Relaxed structures from a DFT study of benzene adsorbed on Si(100)-(2×1), with one OH and one H on each dimer, and every OH on the same side of the row

They can include metastable forms and reference structures, such as a clean host or a free molecule. Learned potentials proposed many of the starting structures, and made any amorphous part.

A slab (C6H30O4Si56), relaxed in r2SCAN+rVV10 with the first 32 atoms held:
96
Lattice="10.8715 0 0 0 10.8715 0 0 0 32" pbc="T T F"
H 0.806 0.806 5.006
H 6.239 0.804 5
H 1.912 1.912 5.006
H 7.35 1.914 5
H 3.524 3.524 5.006
H 8.957 3.522 5
H 4.63 4.63 5.006
H 10.068 4.632 5
H 0.804 6.239 5
H 6.242 6.242 5.006
H 7.348 7.348 5.006
H 1.914 7.35 5
H 3.522 8.957 5
H 8.959 8.959 5.006
H 4.632 10.068 5
H 10.066 10.066 5.006
Si 0 0 5.928
Si 5.436 0 5.928
Si 2.718 2.718 5.928
Si 8.154 2.718 5.928
Si 0 5.436 5.928
Si 5.436 5.436 5.928
Si 2.718 8.154 5.928
Si 8.154 8.154 5.928
Si 4.077 1.359 7.287
Si 9.513 1.359 7.287
Si 1.359 4.077 7.287
Si 6.795 4.077 7.287
Si 4.077 6.795 7.287
Si 9.513 6.795 7.287
Si 1.359 9.513 7.287
Si 6.795 9.513 7.287
Si 8.133 0.024 8.644
Si 5.461 2.704 8.644
Si 10.847 2.74 8.642
Si 8.168 5.411 8.645
Si 2.697 5.46 8.645
Si 0.029 8.136 8.643
Si 5.413 8.173 8.644
Si 2.737 10.842 8.643
Si 1.349 1.348 9.915
Si 4.086 4.089 9.927
Si 6.781 6.784 9.928
Si 9.522 9.52 9.919
Si 6.8 1.367 10.078
Si 9.507 4.074 10.078
Si 1.367 6.801 10.082
Si 4.071 9.502 10.081
Si 2.74 2.688 11.205
Si 8.182 8.126 11.211
Si 10.869 0.003 11.264
Si 5.423 5.446 11.286
Si 8.158 2.717 11.493
Si 0.004 5.433 11.46
Si 2.727 8.143 11.505
Si 5.439 10.868 11.453
Si 4.014 1.414 12.711
Si 1.442 3.982 12.652
Si 6.727 4.145 12.745
Si 9.453 6.853 12.724
Si 6.878 9.423 12.651
Si 1.293 9.582 12.736
Si 9.579 1.295 12.77
Si 4.133 6.724 12.815
Si 2.222 0.507 13.939
Si 0.527 2.24 13.947
Si 4.932 3.198 13.937
Si 7.656 5.945 13.946
Si 10.368 8.652 13.938
Si 8.627 10.335 13.926
Si 3.178 4.869 13.96
Si 5.968 7.69 13.957
H 2.601 0.148 15.34
H 5.288 2.786 15.326
H 8.048 5.583 15.344
H 10.717 8.288 15.345
O 0.123 2.74 15.48
O 2.491 5.076 15.46
O 5.618 8.251 15.487
O 7.996 10.623 15.451
H 0.695 3.442 15.819
H 6.167 8.998 15.757
H 8.549 0.254 16.055
H 3.053 5.376 16.189
H 6.144 6.189 16.927
H 6.419 3.783 17.464
C 5.374 5.657 17.472
H 4.113 7.385 17.619
C 5.524 4.309 17.775
C 4.224 6.337 17.869
C 4.523 3.634 18.465
C 3.226 5.662 18.569
H 4.635 2.58 18.689
C 3.375 4.31 18.863
H 2.33 6.188 18.875
H 2.595 3.784 19.399

A slab (C6H30O4Si56), relaxed in r2SCAN+rVV10 with the first 32 atoms held:
96
Lattice="10.8715 0 0 0 10.8715 0 0 0 32" pbc="T T F"
H 0.806 0.806 5.006
H 6.239 0.804 5
H 1.912 1.912 5.006
H 7.35 1.914 5
H 3.524 3.524 5.006
H 8.957 3.522 5
H 4.63 4.63 5.006
H 10.068 4.632 5
H 0.804 6.239 5
H 6.242 6.242 5.006
H 7.348 7.348 5.006
H 1.914 7.35 5
H 3.522 8.957 5
H 8.959 8.959 5.006
H 4.632 10.068 5
H 10.066 10.066 5.006
Si 0 0 5.928
Si 5.436 0 5.928
Si 2.718 2.718 5.928
Si 8.154 2.718 5.928
Si 0 5.436 5.928
Si 5.436 5.436 5.928
Si 2.718 8.154 5.928
Si 8.154 8.154 5.928
Si 4.077 1.359 7.287
Si 9.513 1.359 7.287
Si 1.359 4.077 7.287
Si 6.795 4.077 7.287
Si 4.077 6.795 7.287
Si 9.513 6.795 7.287
Si 1.359 9.513 7.287
Si 6.795 9.513 7.287
Si 8.129 0.022 8.643
Si 5.449 2.693 8.645
Si 10.851 2.742 8.645
Si 8.183 5.418 8.643
Si 2.694 5.456 8.645
Si 0.019 8.124 8.642
Si 5.415 8.178 8.644
Si 2.744 10.858 8.644
Si 1.369 1.372 9.926
Si 4.062 4.066 9.928
Si 6.805 6.803 9.919
Si 9.503 9.5 9.914
Si 6.787 1.356 10.078
Si 9.521 4.084 10.082
Si 1.353 6.786 10.082
Si 4.082 9.521 10.078
Si 5.466 5.407 11.209
Si 0.026 10.839 11.203
Si 2.703 2.73 11.287
Si 8.15 8.159 11.266
Si 5.438 0 11.494
Si 8.157 2.716 11.456
Si 0.009 5.428 11.504
Si 2.721 8.153 11.455
Si 9.595 1.261 12.64
Si 4.162 6.705 12.648
Si 4.006 1.428 12.745
Si 6.737 4.134 12.724
Si 9.447 6.866 12.736
Si 1.298 9.571 12.718
Si 1.415 4.011 12.817
Si 6.861 9.451 12.774
Si 2.209 0.492 13.943
Si 4.94 3.225 13.944
Si 7.652 5.934 13.937
Si 5.909 7.615 13.926
Si 10.374 8.662 13.94
Si 8.683 10.398 13.947
Si 0.446 2.158 13.954
Si 3.257 4.972 13.955
H 2.571 0.09 15.336
H 5.322 2.869 15.346
H 8.001 5.57 15.345
H 10.752 8.302 15.341
O 10.598 2.367 15.437
O 8.29 0.037 15.479
O 2.927 5.531 15.489
O 5.275 7.896 15.45
H 8.858 0.748 15.804
H 3.49 6.269 15.758
H 5.822 8.403 16.057
H 0.257 2.733 16.16
H 3.239 3.196 16.953
H 1.488 4.861 17.393
C 2.358 2.907 17.515
H 2.98 0.868 17.776
C 1.368 3.854 17.771
C 2.21 1.603 17.977
C 0.23 3.491 18.488
C 1.071 1.242 18.687
H 10.328 4.224 18.68
C 0.081 2.185 18.943
H 0.952 0.224 19.038
H 10.063 1.902 19.492

A slab (C6H30O4Si56), relaxed in r2SCAN+rVV10 with the first 32 atoms held:
96
Lattice="10.8715 0 0 0 10.8715 0 0 0 32" pbc="T T F"
H 0.806 0.806 5.006
H 6.239 0.804 5
H 1.912 1.912 5.006
H 7.35 1.914 5
H 3.524 3.524 5.006
H 8.957 3.522 5
H 4.63 4.63 5.006
H 10.068 4.632 5
H 0.804 6.239 5
H 6.242 6.242 5.006
H 7.348 7.348 5.006
H 1.914 7.35 5
H 3.522 8.957 5
H 8.959 8.959 5.006
H 4.632 10.068 5
H 10.066 10.066 5.006
Si 0 0 5.928
Si 5.436 0 5.928
Si 2.718 2.718 5.928
Si 8.154 2.718 5.928
Si 0 5.436 5.928
Si 5.436 5.436 5.928
Si 2.718 8.154 5.928
Si 8.154 8.154 5.928
Si 4.077 1.359 7.287
Si 9.513 1.359 7.287
Si 1.359 4.077 7.287
Si 6.795 4.077 7.287
Si 4.077 6.795 7.287
Si 9.513 6.795 7.287
Si 1.359 9.513 7.287
Si 6.795 9.513 7.287
Si 8.129 0.022 8.643
Si 5.451 2.692 8.645
Si 10.851 2.742 8.645
Si 8.184 5.418 8.643
Si 2.695 5.455 8.644
Si 0.019 8.124 8.643
Si 5.415 8.178 8.643
Si 2.744 10.858 8.645
Si 1.369 1.372 9.928
Si 4.063 4.066 9.928
Si 6.806 6.803 9.918
Si 9.504 9.502 9.916
Si 6.79 1.357 10.078
Si 9.522 4.084 10.082
Si 1.354 6.785 10.081
Si 4.083 9.522 10.077
Si 5.467 5.408 11.207
Si 0.023 10.843 11.206
Si 2.706 2.729 11.287
Si 8.152 8.157 11.264
Si 5.441 0 11.493
Si 8.16 2.715 11.459
Si 0.011 5.426 11.505
Si 2.721 8.152 11.452
Si 4.164 6.706 12.645
Si 9.598 1.265 12.654
Si 4.01 1.428 12.745
Si 6.737 4.136 12.722
Si 9.448 6.865 12.736
Si 1.298 9.569 12.712
Si 1.418 4.009 12.817
Si 6.863 9.45 12.771
Si 2.217 0.482 13.938
Si 4.941 3.229 13.945
Si 7.651 5.935 13.936
Si 5.909 7.616 13.924
Si 10.377 8.661 13.939
Si 8.683 10.394 13.948
Si 0.463 2.153 13.963
Si 3.255 4.977 13.955
H 2.572 0.071 15.329
H 5.338 2.867 15.341
H 7.999 5.57 15.345
H 10.755 8.302 15.34
O 5.273 7.9 15.447
O 8.278 0.022 15.481
O 10.649 2.36 15.463
O 2.913 5.55 15.482
H 3.465 6.298 15.743
H 8.85 0.723 15.82
H 5.825 8.399 16.057
H 0.341 2.663 16.191
H 3.486 3.474 16.886
C 2.712 2.961 17.442
H 3.742 1.079 17.477
H 1.466 4.703 17.548
C 2.851 1.619 17.777
C 1.568 3.66 17.823
C 1.846 0.97 18.485
C 0.566 3.011 18.542
H 1.95 10.793 18.736
H 10.546 3.552 18.836
C 0.704 1.665 18.868
H 10.792 1.159 19.419

A slab (C6H30O4Si56), relaxed in r2SCAN+rVV10 with the first 32 atoms held:
96
Lattice="10.8715 0 0 0 10.8715 0 0 0 32" pbc="T T F"
H 0.806 0.806 5.006
H 6.239 0.804 5
H 1.912 1.912 5.006
H 7.35 1.914 5
H 3.524 3.524 5.006
H 8.957 3.522 5
H 4.63 4.63 5.006
H 10.068 4.632 5
H 0.804 6.239 5
H 6.242 6.242 5.006
H 7.348 7.348 5.006
H 1.914 7.35 5
H 3.522 8.957 5
H 8.959 8.959 5.006
H 4.632 10.068 5
H 10.066 10.066 5.006
Si 0 0 5.928
Si 5.436 0 5.928
Si 2.718 2.718 5.928
Si 8.154 2.718 5.928
Si 0 5.436 5.928
Si 5.436 5.436 5.928
Si 2.718 8.154 5.928
Si 8.154 8.154 5.928
Si 4.077 1.359 7.287
Si 9.513 1.359 7.287
Si 1.359 4.077 7.287
Si 6.795 4.077 7.287
Si 4.077 6.795 7.287
Si 9.513 6.795 7.287
Si 1.359 9.513 7.287
Si 6.795 9.513 7.287
Si 8.133 0.025 8.644
Si 5.461 2.705 8.644
Si 10.846 2.74 8.643
Si 8.168 5.411 8.645
Si 2.697 5.46 8.645
Si 0.029 8.136 8.643
Si 5.412 8.174 8.644
Si 2.736 10.842 8.642
Si 1.349 1.348 9.915
Si 4.086 4.09 9.927
Si 6.78 6.784 9.928
Si 9.523 9.521 9.918
Si 6.8 1.369 10.077
Si 9.506 4.075 10.078
Si 1.367 6.802 10.082
Si 4.07 9.503 10.08
Si 2.741 2.688 11.203
Si 8.184 8.125 11.207
Si 10.868 0.005 11.265
Si 5.422 5.448 11.287
Si 5.438 0 11.451
Si 8.157 2.72 11.494
Si 0.003 5.434 11.459
Si 2.726 8.145 11.504
Si 1.442 3.982 12.647
Si 6.881 9.426 12.642
Si 4.015 1.416 12.713
Si 6.725 4.148 12.747
Si 9.453 6.854 12.725
Si 1.293 9.584 12.737
Si 9.579 1.298 12.772
Si 4.133 6.729 12.816
Si 2.221 0.509 13.939
Si 0.529 2.243 13.947
Si 4.93 3.203 13.939
Si 7.654 5.95 13.947
Si 10.367 8.654 13.937
Si 8.625 10.335 13.924
Si 3.174 4.873 13.957
Si 5.969 7.699 13.953
H 2.6 0.15 15.34
H 5.286 2.793 15.329
H 8.043 5.59 15.346
H 10.716 8.29 15.345
O 7.986 10.617 15.446
O 0.13 2.749 15.479
O 2.474 5.079 15.451
O 5.626 8.278 15.477
H 6.181 9.024 15.736
H 0.701 3.455 15.811
H 8.534 0.246 16.057
H 3.021 5.41 16.178
H 6.098 6.228 16.911
H 6.29 3.827 17.503
C 5.305 5.733 17.456
H 4.097 7.502 17.545
C 5.408 4.387 17.79
C 4.172 6.457 17.822
C 4.377 3.761 18.482
C 3.145 5.831 18.525
H 4.453 2.709 18.731
H 2.262 6.392 18.806
C 3.247 4.482 18.85
H 2.444 3.991 19.387
